Relaxed structures: amorphous Zr41Hf39Nb20 oxide

A learned potential made each cell by melting and quenching, and DFT then relaxed it at 0 K.

A cell of the glass, with its volume free (Hf13Nb6O67Zr13), relaxed in r2SCAN+rVV10:
99
Lattice="10.816 0 0 0 10.816 0 0 0 10.816" pbc="T T T"
O 6.051 1.534 -0.001
O 7.413 7.455 0.214
O 8.767 2.128 0.251
O 8.858 5.027 0.392
Zr 1.021 1.801 0.541
Zr 9.45 7.207 0.504
O 1.683 10.551 0.516
Nb 8.537 0.105 0.595
O 9.489 9.234 0.829
Hf 4.91 2.794 0.914
O 6.448 4.226 0.954
O 4.688 9.798 1.123
Nb 2.967 5.985 1.251
O 2.75 2.248 1.403
O 10.41 0.643 1.635
O 0.269 7.61 1.826
O 3.204 7.562 2.043
Zr 0.553 9.638 1.951
O 3.857 4.514 2.053
O 7.716 0.017 2.218
O 0.295 2.906 2.209
O 1.439 5.359 2.27
Hf 8.088 4.433 2.362
O 8.7 6.486 2.364
O 5.536 2.535 2.842
O 8.427 2.596 2.989
Hf 2.081 3.495 3.014
O 5.865 7.98 2.967
Hf 4.259 9.194 2.981
O 2.209 9.811 3.063
Hf 10.751 6.461 3.501
Hf 10.094 1.586 3.592
O 6.705 5.144 3.626
Zr 6.598 1.015 3.663
O 10.588 10.285 3.895
O 5.019 10.72 3.937
O 9.541 4.94 4.047
Zr 7.372 7.216 3.967
O 1.401 1.443 4.151
O 9.429 7.823 4.313
O 3.416 3.064 4.5
Zr 5.225 3.912 4.488
O 8.393 0.583 4.725
O 1.077 4.06 4.731
O 3.978 5.865 4.727
O 1.31 6.744 4.885
Hf 1.59 10.209 5.007
O 3.233 8.784 5.089
O 6.502 2.304 5.242
O 7.243 8.998 5.193
Hf 9.201 9.553 5.397
O 10.002 2.338 5.493
Nb 3.036 7.02 5.741
Zr 1.903 2.498 5.927
Hf 10.156 4.314 5.89
O 7.049 6.653 5.914
O 0.4 8.958 6.013
Hf 8.072 1.742 6.51
O 8.251 3.913 6.461
O 5.285 4.285 6.469
O 1.493 0.596 6.648
O 9.663 0.195 6.83
O 3.516 2.275 7.071
O 4.552 7.301 7.071
O 10.458 5.855 7.244
Hf 6.842 8.427 7.189
O 8.902 8.49 7.246
O 7.131 0.046 7.316
O 0.761 3.534 7.315
Zr 6.904 5.194 7.252
O 1.958 7.025 7.648
Hf 10.784 7.888 7.742
O 3.029 4.825 7.946
O 6.219 2.373 8.124
Nb 4.513 3.29 8.2
Nb 10.756 0.63 8.282
O 9.355 2.268 8.319
O 7.063 6.877 8.506
Zr 1.121 5.097 8.589
O 0.847 9.618 8.572
O 5.405 5.079 8.823
Zr 3.854 6.598 8.829
O 5.748 9.182 8.751
O 4.1 0.472 9.015
Hf 6.059 0.477 9.019
O 7.881 4.434 8.999
O 1.405 1.382 9.338
O 10.542 6.973 9.611
Zr 2.585 10.193 9.559
O 9.776 0.178 9.75
O 3.508 8.455 9.756
Nb 9.21 3.426 9.866
O 3.962 3.254 9.99
O 0.262 3.728 10.074
Zr 6.774 5.64 10.338
O 2.316 5.872 10.269
O 7.197 10.115 10.418
Zr 5.619 8.603 10.719
O 4.898 6.582 10.8

A cell of the glass, with its volume free (Hf12Nb6O65Zr13), relaxed in r2SCAN+rVV10:
96
Lattice="10.6583 0 0 0 10.6583 0 0 0 10.6583" pbc="T T T"
Zr 5.408 5.223 0.105
O 8.592 1.435 0.276
O 1.151 9.715 0.303
O 3.991 3.596 0.374
O 1.667 4.264 0.816
O 2.75 1.432 0.945
Nb 2.398 6.113 0.902
O 9.263 7.7 0.932
O 5.218 0.682 1.061
O 7.007 6.442 1.081
Zr 3.184 9.972 1.121
O 6.323 3.424 1.169
O 7.2 9.557 1.287
O 4.388 6.269 1.512
O 8.637 4.149 1.659
O 2.318 7.986 1.704
Nb 0.282 8.363 1.653
O 9.96 10.12 1.752
Hf 10.646 4.012 1.856
Hf 4.427 2.403 1.966
O 4.672 8.866 1.971
O 0.039 6.045 2.27
Hf 8.475 6.415 2.423
O 7.499 1.397 2.713
O 10.47 2.128 2.724
Zr 6.104 10.228 2.884
O 2.655 5.813 2.987
O 2.316 10.317 2.979
Hf 7.335 3.344 3.112
Nb 4.21 7.3 3.224
Zr 9.186 0.412 3.343
O 2.859 2.836 3.409
O 7.744 7.759 3.531
O 0.256 8.246 3.473
O 4.704 0.925 3.611
O 5.411 3.454 3.573
O 8.23 4.988 3.931
O 0.418 4.226 3.999
Hf 1.258 6.462 4.306
O 5.473 6.586 4.25
O 5.063 9.078 4.34
O 7.591 10.131 4.332
O 2.8 7.855 4.449
Zr 1.118 2.204 4.469
Zr 3.094 9.968 4.729
O 10.567 0.498 4.819
Hf 4.269 2.502 4.985
O 8.32 2.687 5.025
O 10.069 6.371 5.285
Zr 6.814 8.237 5.283
Hf 9.574 4.384 5.38
O 2.695 1.293 5.46
O 1.959 5.692 6.018
O 8.871 8.619 6.137
O 1.739 9.591 6.137
O 5.665 1.678 6.333
O 0.224 2.968 6.293
O 7.486 6.458 6.302
O 3.892 3.729 6.523
Zr 10.483 9.922 6.607
Zr 7.726 1.909 6.868
O 5.749 9.012 6.874
O 8.9 0.442 7.014
O 6.814 3.945 7.124
Nb 9.341 7.023 7.069
O 5.004 6.449 7.178
O 9.651 5.041 7.384
Zr 3.141 5.496 7.56
O 0.183 7.897 7.682
Nb 6.608 5.652 7.871
Zr 5.004 2.71 8.016
O 2.89 7.556 7.959
Hf 10.655 3.557 8.359
Hf 4.789 8.321 8.409
O 8.87 2.666 8.458
O 0.457 10.256 8.561
O 1.965 4.079 8.689
O 8.207 7.04 8.653
O 4.92 4.556 8.77
O 3.473 1.775 8.91
O 6.545 1.822 9.06
Zr 1.597 8.59 9.114
O 5.841 6.944 9.51
O 7.184 4.838 9.604
O 6.136 9.398 9.557
O 3.428 9.338 9.746
O 0.684 1.986 9.775
O 8.634 9.765 9.796
O 3.364 5.996 10.009
Nb 2.448 2.68 10.158
Zr 10.165 0.241 10.32
O 10.02 4.131 10.291
Hf 8.175 3.343 10.373
Hf 7.507 8.024 10.419
Hf 6.878 0.317 10.469
O 1.024 7.146 10.51

A cell of the glass, with its volume free (Hf12Nb6O65Zr13), relaxed in r2SCAN+rVV10:
96
Lattice="10.4359 0 0 0 10.4359 0 0 0 10.4359" pbc="T T T"
O 8.42 6.346 0.131
O 4.198 0.804 0.448
O 1.361 2.663 0.37
Zr 7.226 8.137 0.424
O 4.076 3.369 0.539
O 6.826 10.227 0.554
O 3.498 5.992 0.722
O 9.502 0.987 0.848
Zr 2.021 4.625 0.878
O 0.319 7.597 1.085
O 1.992 9.979 1.086
Hf 7.899 4.691 1.24
O 4.058 8.477 1.244
O 5.861 5.067 1.544
Zr 0.063 9.613 1.579
O 6.594 2.234 1.66
O 0.552 5.001 2.028
O 8.509 8.909 1.989
O 6.346 7.578 2.247
Zr 3.816 10.244 2.303
Hf 4.982 3.369 2.42
Hf 4.473 6.769 2.376
Hf 7.737 0.328 2.515
O 8.503 6.096 2.677
O 3.806 1.831 2.894
O 8.507 3.574 2.866
O 3.233 4.464 2.903
Hf 10.41 6.677 2.915
O 5.805 10.433 3.141
O 9.747 0.251 3.247
O 2.561 6.75 3.46
O 0.678 8.568 3.509
O 4.445 8.568 3.849
Hf 7.274 7.083 4.028
O 2.611 10.323 4.006
O 6.033 3.487 4.113
O 5.352 6.02 4.086
O 7.796 1.365 4.411
O 7.617 9.266 4.374
Nb 7.896 3.161 4.547
Nb 2.362 4.951 4.638
O 0.553 5.562 4.603
O 1.495 2.977 4.731
Hf 3.098 1.735 4.779
O 9.248 7.387 4.848
Zr 2.626 8.312 4.852
Zr 9.828 9.515 4.902
Nb 5.798 9.618 5.013
O 7.624 5.368 5.174
O 4.915 0.885 5.434
O 3.798 3.778 5.45
O 9.449 3.627 5.709
Zr 5.563 4.854 5.766
O 6.265 7.705 5.832
O 2.935 6.341 5.939
O 0.039 0.93 6.016
O 1.15 8.987 6.074
Zr 9.527 5.764 6.161
O 4.109 8.945 6.369
O 6.792 3.325 6.498
O 2.578 1.016 6.581
Nb 0.513 2.669 6.578
O 1.353 4.426 6.715
O 9.142 9.383 6.93
O 6.471 10.116 6.963
Zr 4.462 0.338 7.433
O 0.271 6.73 7.538
O 5.386 5.532 7.706
Hf 1.08 10.239 7.679
Zr 5.468 7.706 7.822
O 8.461 5.445 7.859
O 9.566 2.862 8.033
Zr 2.116 5.857 7.976
Zr 7.721 3.659 8.221
Nb 8.158 9.978 8.336
O 1.288 2.109 8.37
O 4.805 1.976 8.599
O 7.253 8.298 8.645
O 3.502 7.185 8.67
O 9.949 0.46 8.791
O 2.747 0.177 8.859
O 7.513 1.362 8.86
O 4.847 9.367 8.937
O 3.097 4.275 8.965
O 1.215 8.632 9.041
Zr 10.059 7.138 9.542
Hf 3.037 2.162 9.609
Hf 4.886 5.137 9.821
O 1.045 5.659 9.778
Nb 10.13 2.114 9.907
O 6.504 3.814 9.85
Hf 3.091 8.874 9.932
O 9.074 8.952 9.933
O 5.767 6.911 9.952
Hf 6.038 1.521 10.307
O 9.014 3.554 10.371

A cell of the glass, with its volume free (Hf12Nb8O70Zr13), relaxed in r2SCAN+rVV10:
103
Lattice="10.8079 0 0 0 10.8079 0 0 0 10.8079" pbc="T T T"
Nb 7.131 1.619 0.147
O 7.041 3.574 0.097
Zr 4.422 10.71 0.211
Hf 7.905 7.428 0.357
O 2.684 9.477 0.531
O 10.022 3.421 0.627
O 10.487 10.097 0.601
O 3.892 7.031 0.96
O 8.635 1.105 1.173
Hf 2.645 5.31 1.185
O 8.559 5.648 1.228
O 1.434 7.324 1.18
O 7.875 9.249 1.31
O 6.152 0.403 1.351
O 3.273 0.861 1.674
O 2.447 3.39 1.7
Hf 6.597 4.911 1.662
O 0.365 1.641 1.77
Zr 4.34 2.651 1.934
O 4.629 4.71 1.851
O 4.75 9.37 1.939
O 0.481 5.186 1.992
Nb 3.068 8.333 2.123
O 6.769 7.221 2.179
Hf 9.475 10.307 2.33
O 6.351 2.831 2.579
Nb 10.625 3.415 2.636
Nb 6.488 9.316 2.715
O 9.668 8.232 3.034
O 1.415 8.905 3.024
Zr 1.89 1.227 3.131
O 2.609 6.412 3.124
Hf 0.465 6.953 3.149
O 9.054 3.022 3.43
O 7.865 10.602 3.512
O 7.166 4.949 3.603
O 10.796 0.159 3.731
O 3.604 2.266 3.881
Zr 8.191 6.675 3.871
O 0.986 2.878 3.97
O 3.844 8.43 3.986
O 9.953 5.752 4.065
O 7.096 8.402 4.342
Zr 7.192 3.006 4.416
O 5.584 10.361 4.403
O 2.475 10.681 4.539
Nb 3.336 6.727 4.955
Zr 0.699 9.594 4.97
O 1.155 7.493 5.143
O 5.142 6.434 5.202
O 2.909 4.961 5.407
O 5.566 3.268 5.601
Hf 4.03 9.95 5.568
Hf 7.407 10.135 5.557
O 7.707 1.352 5.731
Zr 3.576 3.064 5.705
O 7.861 6.083 5.79
O 9.558 9.518 5.752
O 3.207 8.07 6.421
O 3.712 1.039 6.503
O 8.886 3.38 6.5
O 1.475 10.212 6.843
Hf 6.177 6.603 6.882
O 7.358 8.369 6.89
O 5.663 10.418 6.963
O 10.109 6.951 7.053
O 1.963 2.681 7.162
Hf 9.068 5.218 7.167
O 10.437 1.322 7.531
Nb 8.672 1.732 7.528
Zr 1.425 7.339 7.473
Zr 9.309 8.746 7.636
O 1.534 5.436 7.71
O 8.134 10.587 7.669
Nb 1.762 0.898 8.007
Hf 5.08 1.374 8.038
O 5.204 8.005 8.018
O 7.284 5.305 8.092
O 4.818 5.673 8.107
O 4.232 3.211 8.163
O 6.757 2.581 8.312
O 0.218 8.579 8.629
Hf 6.481 9.383 8.635
Zr 2.318 4.014 8.854
O 3.497 0.515 9.05
O 9.667 4.848 9.093
Hf 5.836 4.264 9.195
O 2.485 7.647 9.243
O 8.085 8.383 9.357
O 0.959 0.027 9.505
O 6.193 0.384 9.572
O 8.748 1.593 9.568
O 1.234 2.445 9.558
Zr 4.389 7.063 9.708
O 3.772 4.897 10.175
O 5.334 8.9 10.288
O 1.281 5.106 10.386
O 6.31 6.089 10.544
Zr 0.924 8.736 10.522
Zr 10.563 1.381 10.619
O 4.995 2.141 10.798
Nb 10.228 5.233 10.792
O 9.973 7.212 10.779

A cell of the glass, with its volume free (Hf13Nb6O67Zr13), relaxed in r2SCAN+rVV10:
99
Lattice="10.9526 0 0 0 10.9526 0 0 0 10.9526" pbc="T T T"
O 1.697 9.806 0.338
Zr 7.771 1.215 0.481
O 8.957 10.429 0.454
O 5.781 0.815 0.563
Hf 10.766 9.168 0.639
Zr 2.511 0.673 0.805
Zr 9.293 4.23 0.764
O 0.731 1.627 0.892
O 5.908 6.318 1.025
O 4.115 4.389 1.303
Nb 3.071 8.522 1.355
O 0.21 3.921 1.649
O 7.924 7.807 1.645
O 9.008 2.407 1.786
O 3.798 10.255 1.808
O 1.24 8.246 2.112
O 8.056 4.871 2.322
O 7.483 0.549 2.545
Zr 5.441 0.412 2.631
O 3.391 1.831 2.584
Nb 6.981 6.314 2.668
O 10.104 9.419 2.668
O 6.064 2.712 2.824
O 3.709 7.601 2.803
Hf 10.939 2.132 2.896
Nb 4.293 3.619 2.903
O 1.205 0.185 2.998
O 6.004 9.501 2.983
Zr 7.977 9.478 2.987
O 2.854 4.603 3.632
O 5.47 5.565 3.588
Hf 7.981 2.667 3.684
Nb 0.79 9.19 3.784
O 9.458 1.108 3.992
O 9.89 3.513 4.07
O 7.737 7.335 4.116
Nb 2.672 0.789 4.442
Zr 3.321 6.361 4.399
O 1.265 2.165 4.539
O 1.559 7.449 4.473
O 4.64 0.882 4.575
O 2.391 9.912 4.731
O 7.76 4.384 4.908
O 8.156 9.728 4.996
O 4.832 3.732 5.068
O 10.637 8.79 5.278
O 7.187 1.694 5.411
O 10.005 6.334 5.581
Hf 6.172 5.184 5.697
Hf 8.885 0.583 5.848
O 4.743 6.744 5.806
Zr 9.66 4.329 6.005
Zr 8.663 7.957 5.994
O 0.003 0.255 6.058
O 2.337 5.904 6.186
O 2.842 1.356 6.279
Zr 5.148 2.205 6.338
O 0.655 4.051 6.428
Nb 0.792 7.106 6.352
Hf 0.761 2.064 6.711
O 9.641 2.321 6.744
O 7.065 6.906 6.753
O 1.696 8.565 7.115
O 6.34 3.885 7.242
O 8.951 10.13 7.4
O 10.178 7.862 7.529
O 3.701 3.292 7.579
Zr 0.271 9.887 7.613
Zr 5.209 7.406 7.703
Hf 2.341 4.784 7.935
O 8.86 5.024 7.893
O 5.024 1.127 8.075
O 0.754 6.089 8.12
O 5.285 9.276 8.148
O 1.372 0.546 8.198
O 3.82 6.133 8.44
O 1.369 2.984 8.632
Hf 3.049 1.604 8.683
Hf 7.193 4.375 9.108
Zr 9.961 6.382 9.166
O 8.406 7.884 9.227
O 6.111 6.375 9.298
O 7.425 0.615 9.43
Hf 8.534 9.874 9.383
O 10.547 9.832 9.559
Hf 5.473 10.734 9.552
O 5.479 3.967 9.948
O 3.556 0.028 9.983
O 10.564 4.534 10.136
O 2.48 4.934 10.126
O 8.119 3.049 10.427
O 6.653 9.303 10.449
Hf 4.409 5.526 10.471
O 8.283 5.64 10.504
O 2.923 2.308 10.602
Hf 7.144 7.414 10.744
Zr 1.239 3.524 10.804
O 10.521 7.391 10.887
O 3.756 7.575 10.922

A cell of the glass, with its volume free (Hf13Nb6O67Zr13), relaxed in r2SCAN+rVV10:
99
Lattice="10.7505 0 0 0 10.7505 0 0 0 10.7505" pbc="T T T"
Zr 0.847 2.509 0.142
Nb 7.306 6.489 0.103
O 6.113 10.532 0.051
Hf 4.071 4.504 0.305
Hf 2.543 7.444 0.307
O 8.603 0.673 0.368
O 0.61 6.669 0.37
O 9.064 7.843 0.507
O 5.232 2.403 0.711
O 2.656 3.199 0.893
O 8.325 5.398 1.16
Nb 5.47 9.053 1.346
Nb 3.574 1.334 1.427
O 7.652 2.68 1.456
O 3.275 5.97 1.567
O 6.129 7.185 1.568
O 5.448 4.715 1.764
O 7.384 9.457 1.833
O 1.927 0.764 2.018
O 10.606 2.376 2.029
O 1.72 8.396 1.952
Zr 10.517 7.567 2.097
Hf 9.162 3.871 2.225
O 10.149 9.7 2.392
O 4.75 10.692 2.353
Zr 6.06 3.024 2.726
O 0.061 5.377 2.664
O 4.274 8.251 2.684
O 4.029 2.438 2.952
Hf 4.836 6.187 3.013
Hf 0.195 0.664 3.165
O 7.513 4.288 3.442
O 9.009 7.558 3.53
Zr 8.437 9.538 3.672
O 9.014 0.839 3.94
Zr 2.542 8.473 3.869
Nb 1.389 5.36 4.046
O 3.044 6.397 4.147
O 0.756 7.429 4.134
O 9.646 3.525 4.233
O 2.159 3.737 4.264
O 5.08 4.385 4.334
O 6.151 6.754 4.439
O 1.397 10.081 4.444
O 5.985 1.766 4.491
O 6.633 9.315 4.559
Zr 5.175 10.69 4.669
O 3.423 0.897 4.973
Hf 3.857 2.888 5.05
O 0.414 1.586 5.075
O 4.04 8.904 5.247
Hf 6.95 4.983 5.296
Nb 9.377 2.298 5.541
Zr 9.919 7.214 5.534
O 9.328 9.206 5.489
O 0.554 5.443 5.727
O 8.529 5.939 5.94
Hf 1.768 0.511 6.098
Zr 5.796 7.943 6.095
O 7.661 3.247 6.179
O 8.45 0.835 6.562
O 2.363 2.503 6.647
O 5.646 10.622 6.727
O 4.903 2.682 6.81
O 5.901 5.888 6.818
O 3.047 5.17 7.048
Zr 6.646 1.692 7.234
O 10.183 3.192 7.151
O 7.217 8.664 7.35
Hf 1.324 4.25 7.368
O 10.172 7.845 7.446
O 0.335 10.593 7.439
Zr 9.037 9.744 7.452
O 2.893 0.178 7.831
O 4.726 7.95 7.944
Hf 4.491 5.795 8.244
Hf 3.582 2.127 8.44
O 0.167 5.409 8.543
Zr 5.701 9.661 8.727
Zr 9.168 4.182 8.768
O 5.426 1.201 8.9
O 7.591 2.795 8.908
O 7.622 10.65 8.875
O 1.723 3.068 9.031
O 4.389 3.838 9.141
Zr 1.411 10.349 9.159
O 8.555 6.075 9.286
Hf 10.352 7.24 9.428
O 9.724 9.31 9.431
O 1.505 8.39 9.496
O 3.214 6.011 9.82
O 5.895 5.658 9.98
O 6.821 8.352 10.092
O 0.361 0.729 10.328
O 3.053 0.987 10.295
Hf 6.912 1.688 10.488
O 9.922 3.625 10.491
O 4.174 8.802 10.705
Nb 8.256 9.702 10.715
